Relaxed structures from a DFT study of the As vacancy at the As core of the 90° Shockley partial in GaAs (F-43m)

They can include metastable forms and reference structures, such as a clean host or a free molecule. Learned potentials proposed many of the starting structures, and made any amorphous part.

The defect in the dipole's cell (As287Ga288, charge -1), relaxed in r2SCAN:
575
Lattice="19.6274 -19.6999 0.0151 21.968 19.6999 -0.0305 0 0 16.0337" pbc="T T T"
As 22.616 -13.536 0.006
As 10.975 -10.27 0.008
As 17.962 -10.259 0.005
As 24.879 -10.229 0.008
Ga 20.284 -9.437 0.008
Ga 27.182 -9.426 0
As 20.331 -6.977 0.012
As 27.212 -6.978 0.02
Ga 29.513 -6.182 0.047
Ga 8.597 -6.113 0.011
Ga 15.706 -6.144 0.002
Ga 22.65 -6.146 0.013
As 8.504 -3.656 0.013
As 15.84 -3.686 0
As 22.785 -3.69 0.016
Ga 3.803 -2.861 0.006
Ga 18.203 -2.871 0.01
Ga 25.106 -2.848 0.01
As 18.549 -0.427 0.012
Ga 1.083 0.415 0.008
Ga 20.874 0.418 0
As 28.139 2.836 -0.004
As 21.148 2.869 0.009
As 14.359 2.998 -0.002
Ga 30.547 3.521 0.036
Ga 16.644 3.744 0.009
Ga 23.48 3.705 0.008
As 30.601 6.043 -0.002
As 16.712 6.18 0.012
As 23.585 6.162 0.005
Ga 32.923 6.93 -0.022
Ga 19.006 6.986 0.005
Ga 25.915 6.978 0.006
As 12.128 9.413 -0.006
As 19.024 9.434 0.004
As 25.948 9.44 -0.003
Ga 14.425 10.204 0.024
Ga 21.321 10.265 -0.006
Ga 28.275 10.263 0.003
As 21.277 12.72 -0.015
As 28.247 12.728 -0.013
Ga 23.58 13.547 -0.019
As 29.595 -3.733 0.071
As 3.43 -0.412 0.071
Ga 7.904 0.399 0.057
As 14.4 12.645 0.067
Ga 31.853 -2.861 0.296
Ga 13.894 0.614 0.277
As 32.464 -0.493 0.682
Ga 11.647 0.607 1.307
As 34.686 -0.639 1.774
Ga 12.181 -6.052 1.94
As 12.246 -3.568 1.852
Ga 39.185 0.414 1.906
As 10.967 2.93 1.898
As 16.945 -16.825 1.978
Ga 19.255 -15.994 1.996
As 19.153 -13.539 2.002
As 26.039 -13.504 1.991
Ga 14.453 -12.756 2.003
Ga 21.461 -12.718 2.007
As 14.462 -10.269 2.002
As 21.434 -10.262 2.009
As 28.303 -10.256 1.998
Ga 30.612 -9.507 2.013
Ga 9.817 -9.396 2.016
Ga 16.796 -9.437 2.012
Ga 23.737 -9.431 2.014
As 30.609 -7.083 2.027
As 16.844 -6.968 2.021
As 23.771 -6.98 2.018
As 9.83 -6.9 2.009
Ga 19.183 -6.153 2.018
Ga 26.075 -6.165 2.02
As 5.022 -3.666 2.017
As 19.318 -3.693 2.027
As 26.169 -3.713 2.024
Ga 35.103 -3.039 2.01
Ga 21.659 -2.857 2.017
Ga 28.467 -2.908 2.047
Ga 14.693 -2.81 1.984
As 28.773 -0.461 2.008
As 21.974 -0.409 2.014
Ga 17.515 0.404 2.045
Ga 24.325 0.427 1.976
As 4.229 2.874 1.992
As 17.722 2.862 2.013
As 24.631 2.875 2.012
Ga 34.099 3.546 1.98
Ga 20.025 3.692 2.017
Ga 27.002 3.674 2.019
Ga 6.484 3.755 1.959
Ga 13.21 3.818 1.975
As 20.132 6.148 2.009
As 27.086 6.142 2.007
As 34.087 6.058 1.978
As 13.267 6.237 2.007
Ga 29.445 6.917 2.013
Ga 8.698 7.013 1.95
Ga 15.573 6.981 2.013
Ga 22.44 6.985 2.009
As 15.579 9.418 2.024
As 22.474 9.444 2
As 29.466 9.416 1.998
Ga 17.868 10.244 2.003
Ga 24.788 10.273 1.999
As 17.823 12.693 1.991
As 24.76 12.735 1.988
Ga 20.106 13.532 1.983
Ga 27.079 13.573 1.993
As 19.984 15.986 1.957
Ga 22.264 16.824 1.96
As 21.9 19.276 1.95
Ga 32.889 -6.293 2.117
Ga 7.344 -2.788 2.058
As 15.22 -0.4 2.069
Ga 4.636 0.425 2.056
As 31.677 2.724 2.112
As 32.858 -3.875 2.239
As 7.022 -0.336 2.2
Ga 31.069 0.296 2.471
As 11.759 -0.36 3.639
Ga 35.685 0.4 3.849
Ga 11.196 -2.75 3.913
As 38.068 -0.43 3.903
Ga 9.853 3.801 3.926
As 9.841 6.233 3.947
As 20.419 -16.824 3.999
Ga 22.714 -15.997 4.012
As 15.666 -13.548 4.001
As 22.608 -13.545 4.011
Ga 17.988 -12.722 4.007
Ga 24.9 -12.722 4.009
As 10.981 -10.263 4.016
As 17.968 -10.262 4.011
As 24.861 -10.275 4.015
Ga 27.157 -9.476 4.008
Ga 13.304 -9.389 3.998
Ga 20.287 -9.441 4.014
As 20.331 -6.984 4.018
As 27.159 -7.044 4.021
As 13.328 -6.898 3.981
Ga 29.466 -6.325 4.026
Ga 22.645 -6.151 4.02
Ga 15.686 -6.11 4.023
Ga 8.675 -6 4.019
As 29.46 -3.913 4.026
As 36.244 -3.782 4.021
As 22.768 -3.696 4.024
As 15.789 -3.643 4.037
As 8.7 -3.49 4.026
Ga 3.776 -2.871 4.004
Ga 18.175 -2.851 4.031
Ga 25.082 -2.87 4.025
As 3.418 -0.418 4
As 25.353 -0.418 4.019
Ga 1.091 0.419 3.964
Ga 27.655 0.404 3.963
As 28.145 2.832 4.045
As 35.397 2.847 3.962
As 14.285 2.868 3.964
As 21.158 2.87 4.022
As 7.567 3 3.989
Ga 16.583 3.675 4.009
Ga 23.489 3.703 4.018
Ga 37.73 3.69 3.954
As 16.683 6.129 4.013
As 23.598 6.166 4.011
Ga 32.937 6.94 3.991
Ga 12.133 7.014 4.011
Ga 18.982 6.957 4.009
Ga 25.93 6.99 4.009
As 12.128 9.44 4.019
As 19.011 9.41 4.001
As 25.97 9.461 4
Ga 14.438 10.188 4.039
Ga 21.308 10.252 4.001
Ga 28.305 10.296 3.995
As 21.268 12.708 3.986
As 28.308 12.785 3.988
Ga 16.691 13.474 4.015
Ga 23.568 13.538 3.985
As 23.447 15.992 3.967
Ga 18.849 16.821 3.966
As 18.536 -0.408 4.095
Ga 14.061 0.393 4.056
Ga 20.886 0.417 4.055
Ga 30.569 3.602 4.1
As 30.595 6.093 4.058
As 14.426 12.615 4.073
Ga 31.676 -3.043 4.242
Ga 8.063 0.609 4.287
As 31.143 -0.653 4.808
Ga 10.303 0.598 5.327
As 28.86 -0.613 5.836
As 34.782 -0.481 5.909
Ga 39.253 0.421 5.904
As 10.935 2.922 5.908
As 16.946 -16.824 5.995
Ga 19.257 -15.998 6.007
As 19.154 -13.541 6.015
As 26.036 -13.503 6.028
Ga 14.503 -12.704 6.007
Ga 21.462 -12.723 6.019
As 21.43 -10.266 6.021
As 28.306 -10.259 6.012
As 14.485 -10.234 6
Ga 30.608 -9.484 6.039
Ga 9.819 -9.389 6.02
Ga 16.817 -9.423 6.014
Ga 23.731 -9.441 6.017
As 30.605 -7.055 6.049
As 16.861 -6.963 6.014
As 23.759 -6.991 6.027
As 9.83 -6.897 6.022
Ga 26.063 -6.196 6.027
Ga 19.196 -6.15 6.023
Ga 12.179 -6.049 6.005
As 26.133 -3.753 6.039
As 4.992 -3.693 6.002
As 19.332 -3.695 6.025
As 12.235 -3.562 6.007
Ga 28.43 -3.016 6.01
Ga 21.67 -2.86 6.035
Ga 35.085 -2.942 5.998
Ga 7.301 -2.807 6.007
Ga 4.448 0.413 6.044
As 4.22 2.878 6.006
As 17.698 2.862 6.023
As 24.628 2.885 6.032
Ga 13.227 3.709 5.978
Ga 20.016 3.683 6.02
Ga 26.986 3.696 6.025
Ga 34.232 3.682 6.012
Ga 6.487 3.756 6.017
As 20.124 6.144 6.016
As 34.151 6.15 5.996
As 13.253 6.159 6
As 27.08 6.161 6.021
Ga 15.556 6.941 6.019
Ga 8.702 7.002 5.969
Ga 22.435 6.977 6.012
Ga 29.424 6.976 6.034
As 15.582 9.379 6.03
As 22.468 9.437 6.005
As 29.457 9.455 6.012
Ga 17.874 10.209 6.01
Ga 24.783 10.263 6.001
As 17.849 12.652 5.999
As 24.747 12.723 5.99
Ga 20.122 13.527 5.992
Ga 27.064 13.553 5.983
As 20.014 15.984 5.969
Ga 22.291 16.828 5.976
As 21.973 19.287 5.952
Ga 32.902 -6.297 6.084
Ga 14.651 -2.781 6.064
As 6.736 -0.397 6.089
As 22.015 -0.415 6.052
Ga 17.341 0.415 6.092
Ga 24.343 0.437 6.054
As 31.907 2.82 6.126
As 32.879 -3.866 6.163
As 14.943 -0.332 6.208
Ga 32.558 0.436 6.46
As 10.192 -0.384 7.638
Ga 10.815 -2.771 7.912
As 38.234 -0.437 7.942
Ga 35.943 0.394 7.852
Ga 9.866 3.769 7.929
As 20.418 -16.823 8.018
Ga 22.71 -15.995 8.022
As 15.676 -13.531 8.016
As 22.616 -13.537 8.024
Ga 17.996 -12.709 8.022
Ga 24.899 -12.676 8.02
As 10.983 -10.246 8.028
As 17.971 -10.247 8.024
As 24.878 -10.232 8.024
Ga 13.317 -9.412 8.009
Ga 20.292 -9.43 8.027
Ga 27.181 -9.43 8.015
As 20.335 -6.971 8.033
As 27.208 -6.982 8.032
As 13.361 -6.938 7.989
Ga 29.512 -6.194 8.046
Ga 8.596 -6.109 8.026
Ga 15.712 -6.136 8.022
Ga 22.653 -6.143 8.035
As 36.254 -3.81 7.969
As 8.501 -3.653 8.028
As 15.846 -3.68 8.021
As 22.788 -3.684 8.044
As 29.573 -3.738 8.047
Ga 3.805 -2.862 8.024
Ga 18.21 -2.865 8.036
Ga 25.112 -2.85 8.046
As 18.561 -0.422 8.04
As 25.568 -0.414 7.999
Ga 1.088 0.417 8.034
Ga 20.892 0.419 8.041
Ga 27.985 0.413 8.016
As 35.436 2.827 8.003
As 7.62 2.881 7.999
As 21.148 2.871 8.03
As 28.199 2.862 8.007
As 14.357 2.998 8.015
Ga 16.642 3.745 8.027
Ga 23.479 3.706 8.031
Ga 37.745 3.708 7.989
As 30.604 6.114 8.029
As 9.834 6.205 7.968
As 16.711 6.179 8.029
As 23.583 6.164 8.022
Ga 12.132 6.979 8.002
Ga 19.005 6.985 8.022
Ga 25.913 6.98 8.023
Ga 32.94 6.962 8.003
As 12.129 9.411 8.016
As 19.026 9.431 8.021
As 25.946 9.443 8.012
Ga 14.438 10.169 8.033
Ga 21.321 10.265 8.011
Ga 28.269 10.276 8.011
As 14.43 12.6 8.049
As 21.28 12.72 8.002
As 28.243 12.738 7.999
Ga 16.705 13.451 7.995
Ga 23.582 13.548 7.999
As 23.469 16.003 7.987
Ga 18.865 16.799 7.975
As 3.434 -0.412 8.092
Ga 7.897 0.399 8.072
Ga 30.601 3.622 8.082
Ga 31.876 -2.99 8.198
Ga 13.891 0.614 8.294
As 32.465 -0.618 8.747
Ga 11.643 0.606 9.322
As 34.759 -0.634 9.723
As 12.246 -3.563 9.869
As 10.965 2.929 9.915
As 16.966 -16.819 10.017
Ga 19.272 -15.987 10.025
As 19.162 -13.532 10.026
As 26.04 -13.501 10.01
Ga 14.468 -12.74 10.022
Ga 21.469 -12.711 10.027
As 14.47 -10.256 10.021
As 21.443 -10.254 10.029
As 28.303 -10.252 10.016
Ga 30.61 -9.501 10.033
Ga 9.819 -9.381 10.035
Ga 16.805 -9.428 10.031
Ga 23.746 -9.42 10.032
As 30.605 -7.067 10.044
As 16.852 -6.959 10.041
As 23.787 -6.966 10.037
As 9.831 -6.888 10.026
Ga 19.192 -6.146 10.04
Ga 26.092 -6.145 10.033
Ga 12.183 -6.045 9.958
As 5.021 -3.664 10.037
Ga 35.18 -3.039 9.996
Ga 28.512 -2.864 10.037
Ga 14.693 -2.807 10.002
Ga 21.677 -2.848 10.05
As 22.033 -0.404 10.042
Ga 24.414 0.425 10.024
Ga 39.234 0.425 9.99
As 4.229 2.876 10.012
As 17.72 2.866 10.032
As 24.648 2.879 10.024
Ga 34.131 3.578 10.008
Ga 20.023 3.696 10.035
Ga 27.017 3.67 10.036
Ga 6.484 3.756 9.978
Ga 13.209 3.817 9.992
As 27.089 6.145 10.018
As 34.104 6.082 9.997
As 13.267 6.236 10.026
As 20.13 6.152 10.028
Ga 8.698 7.014 9.969
Ga 15.574 6.976 10.035
Ga 22.438 6.987 10.027
Ga 29.428 6.974 10.026
As 15.582 9.411 10.047
As 22.473 9.446 10.019
As 29.459 9.455 10.012
Ga 17.872 10.233 10.025
Ga 24.788 10.276 10.016
As 17.834 12.68 10.02
As 24.76 12.737 10.007
Ga 20.116 13.526 10.008
Ga 27.078 13.575 10.011
As 19.999 15.979 9.993
Ga 22.278 16.821 9.991
As 21.932 19.275 9.999
Ga 32.922 -6.39 10.091
As 32.949 -3.954 10.132
As 19.333 -3.686 10.052
As 26.209 -3.688 10.05
Ga 7.343 -2.788 10.077
As 15.218 -0.397 10.085
As 28.953 -0.441 10.091
Ga 4.637 0.426 10.079
Ga 17.511 0.408 10.063
As 31.714 2.791 10.122
As 7.022 -0.335 10.219
Ga 31.27 0.359 10.654
As 11.757 -0.359 11.655
Ga 11.195 -2.748 11.931
As 38.02 -0.435 11.933
Ga 35.591 0.348 11.934
Ga 9.854 3.801 11.943
As 20.429 -16.82 12.028
Ga 22.722 -15.989 12.035
As 15.66 -13.555 12.022
As 22.616 -13.536 12.031
Ga 17.985 -12.723 12.028
Ga 24.908 -12.709 12.029
As 10.983 -10.252 12.033
As 17.971 -10.261 12.03
As 24.874 -10.257 12.033
Ga 27.171 -9.452 12.027
Ga 13.305 -9.384 12.017
Ga 20.293 -9.436 12.033
As 20.345 -6.977 12.037
As 27.176 -7.008 12.041
As 13.329 -6.894 11.998
Ga 15.687 -6.107 12.041
Ga 22.663 -6.137 12.042
Ga 8.675 -5.997 12.039
As 36.238 -3.781 12.045
As 22.809 -3.683 12.047
As 8.7 -3.488 12.044
Ga 3.779 -2.873 12.029
Ga 18.175 -2.848 12.047
As 3.428 -0.419 12.03
Ga 1.106 0.422 12.007
As 35.392 2.816 11.982
As 14.284 2.869 11.981
As 21.161 2.872 12.034
As 7.568 3 12.007
Ga 16.581 3.678 12.028
Ga 23.494 3.703 12.031
Ga 37.722 3.683 11.982
As 16.682 6.133 12.036
As 9.842 6.234 11.964
As 23.599 6.166 12.025
As 30.585 6.157 12.048
Ga 12.133 7.015 12.027
Ga 18.982 6.958 12.03
Ga 25.931 6.991 12.022
Ga 32.937 6.954 12.007
As 12.126 9.443 12.036
As 19.012 9.41 12.027
As 25.97 9.462 12.016
Ga 21.309 10.251 12.022
Ga 28.302 10.305 12.02
As 21.27 12.707 12.013
As 28.307 12.791 12.01
Ga 16.69 13.473 12.031
Ga 23.571 13.536 12.008
As 23.45 15.99 11.997
Ga 18.846 16.825 11.993
Ga 29.482 -6.274 12.052
As 29.474 -3.814 12.062
As 15.789 -3.641 12.053
Ga 25.134 -2.841 12.064
As 18.54 -0.406 12.106
As 25.493 -0.401 12.063
Ga 14.057 0.394 12.072
Ga 20.893 0.419 12.06
Ga 27.861 0.39 12.115
As 28.167 2.854 12.054
Ga 30.556 3.695 12.098
Ga 14.438 10.186 12.062
As 14.422 12.616 12.101
Ga 31.801 -3.462 12.162
Ga 8.065 0.61 12.305
Ga 31.778 0.307 13.199
Ga 10.305 0.599 13.345
As 34.365 -0.51 13.852
Ga 39.209 0.411 13.934
As 10.936 2.924 13.925
As 16.939 -16.829 14.017
Ga 19.252 -15.996 14.028
As 19.153 -13.539 14.033
As 26.038 -13.5 14.046
Ga 14.465 -12.74 14.022
Ga 21.464 -12.715 14.037
As 14.469 -10.259 14.015
As 21.441 -10.256 14.039
As 28.305 -10.256 14.029
Ga 9.818 -9.392 14.039
Ga 16.803 -9.438 14.03
Ga 23.745 -9.418 14.036
As 16.856 -6.973 14.029
As 23.792 -6.963 14.045
As 9.83 -6.899 14.04
Ga 19.192 -6.155 14.037
Ga 12.178 -6.051 14.023
As 4.996 -3.695 14.025
As 19.332 -3.699 14.036
As 12.233 -3.563 14.024
Ga 21.672 -2.861 14.043
Ga 35.044 -2.891 13.984
Ga 7.304 -2.808 14.027
As 29.195 -0.465 14.017
Ga 24.345 0.432 14.044
As 31.779 2.709 14.025
As 4.226 2.88 14.026
As 17.699 2.862 14.038
As 24.628 2.883 14.041
Ga 34.135 3.591 13.992
Ga 13.229 3.71 13.994
Ga 20.018 3.684 14.034
Ga 26.986 3.702 14.032
Ga 6.491 3.758 14.035
As 20.126 6.144 14.033
As 34.107 6.088 14.003
As 13.254 6.161 14.015
As 27.078 6.165 14.035
Ga 8.703 7.004 13.986
Ga 15.554 6.951 14.041
Ga 22.438 6.975 14.028
As 22.47 9.435 14.024
As 29.457 9.452 14.033
Ga 17.869 10.218 14.031
Ga 24.785 10.26 14.02
As 17.836 12.663 14.026
As 24.75 12.719 14.011
Ga 20.113 13.531 14.013
Ga 27.066 13.55 14.008
As 19.997 15.987 14
Ga 22.277 16.83 13.998
As 21.945 19.286 13.974
Ga 30.604 -9.48 14.054
As 30.592 -7.048 14.072
Ga 32.883 -6.292 14.114
Ga 26.102 -6.138 14.054
As 26.241 -3.684 14.062
Ga 14.648 -2.781 14.079
Ga 28.552 -2.833 14.101
As 6.742 -0.398 14.11
As 22.015 -0.415 14.051
Ga 4.459 0.415 14.067
Ga 17.336 0.415 14.1
Ga 29.424 6.971 14.057
As 15.575 9.393 14.06
As 14.939 -0.332 14.222
As 32.853 -3.836 14.253
As 10.197 -0.385 15.657
Ga 35.689 0.339 15.806
Ga 10.817 -2.773 15.929
As 38.077 -0.434 15.912
Ga 27.892 0.385 15.941
Ga 9.869 3.771 15.946
As 20.418 -16.824 16.031
Ga 22.71 -15.994 16.038
As 15.651 -13.553 16.028
Ga 17.976 -12.723 16.036
Ga 24.899 -12.674 16.037
Ga 13.307 -9.427 16.023
As 13.356 -6.949 16.004
As 36.192 -3.772 15.988
As 25.496 -0.412 16.017
As 35.366 2.798 15.989
As 7.624 2.881 16.016
Ga 37.691 3.681 15.991
As 9.836 6.206 15.984
Ga 12.135 6.981 16.015
Ga 16.676 13.487 16.008
As 23.467 16.002 16.001
Ga 18.813 16.818 15.987
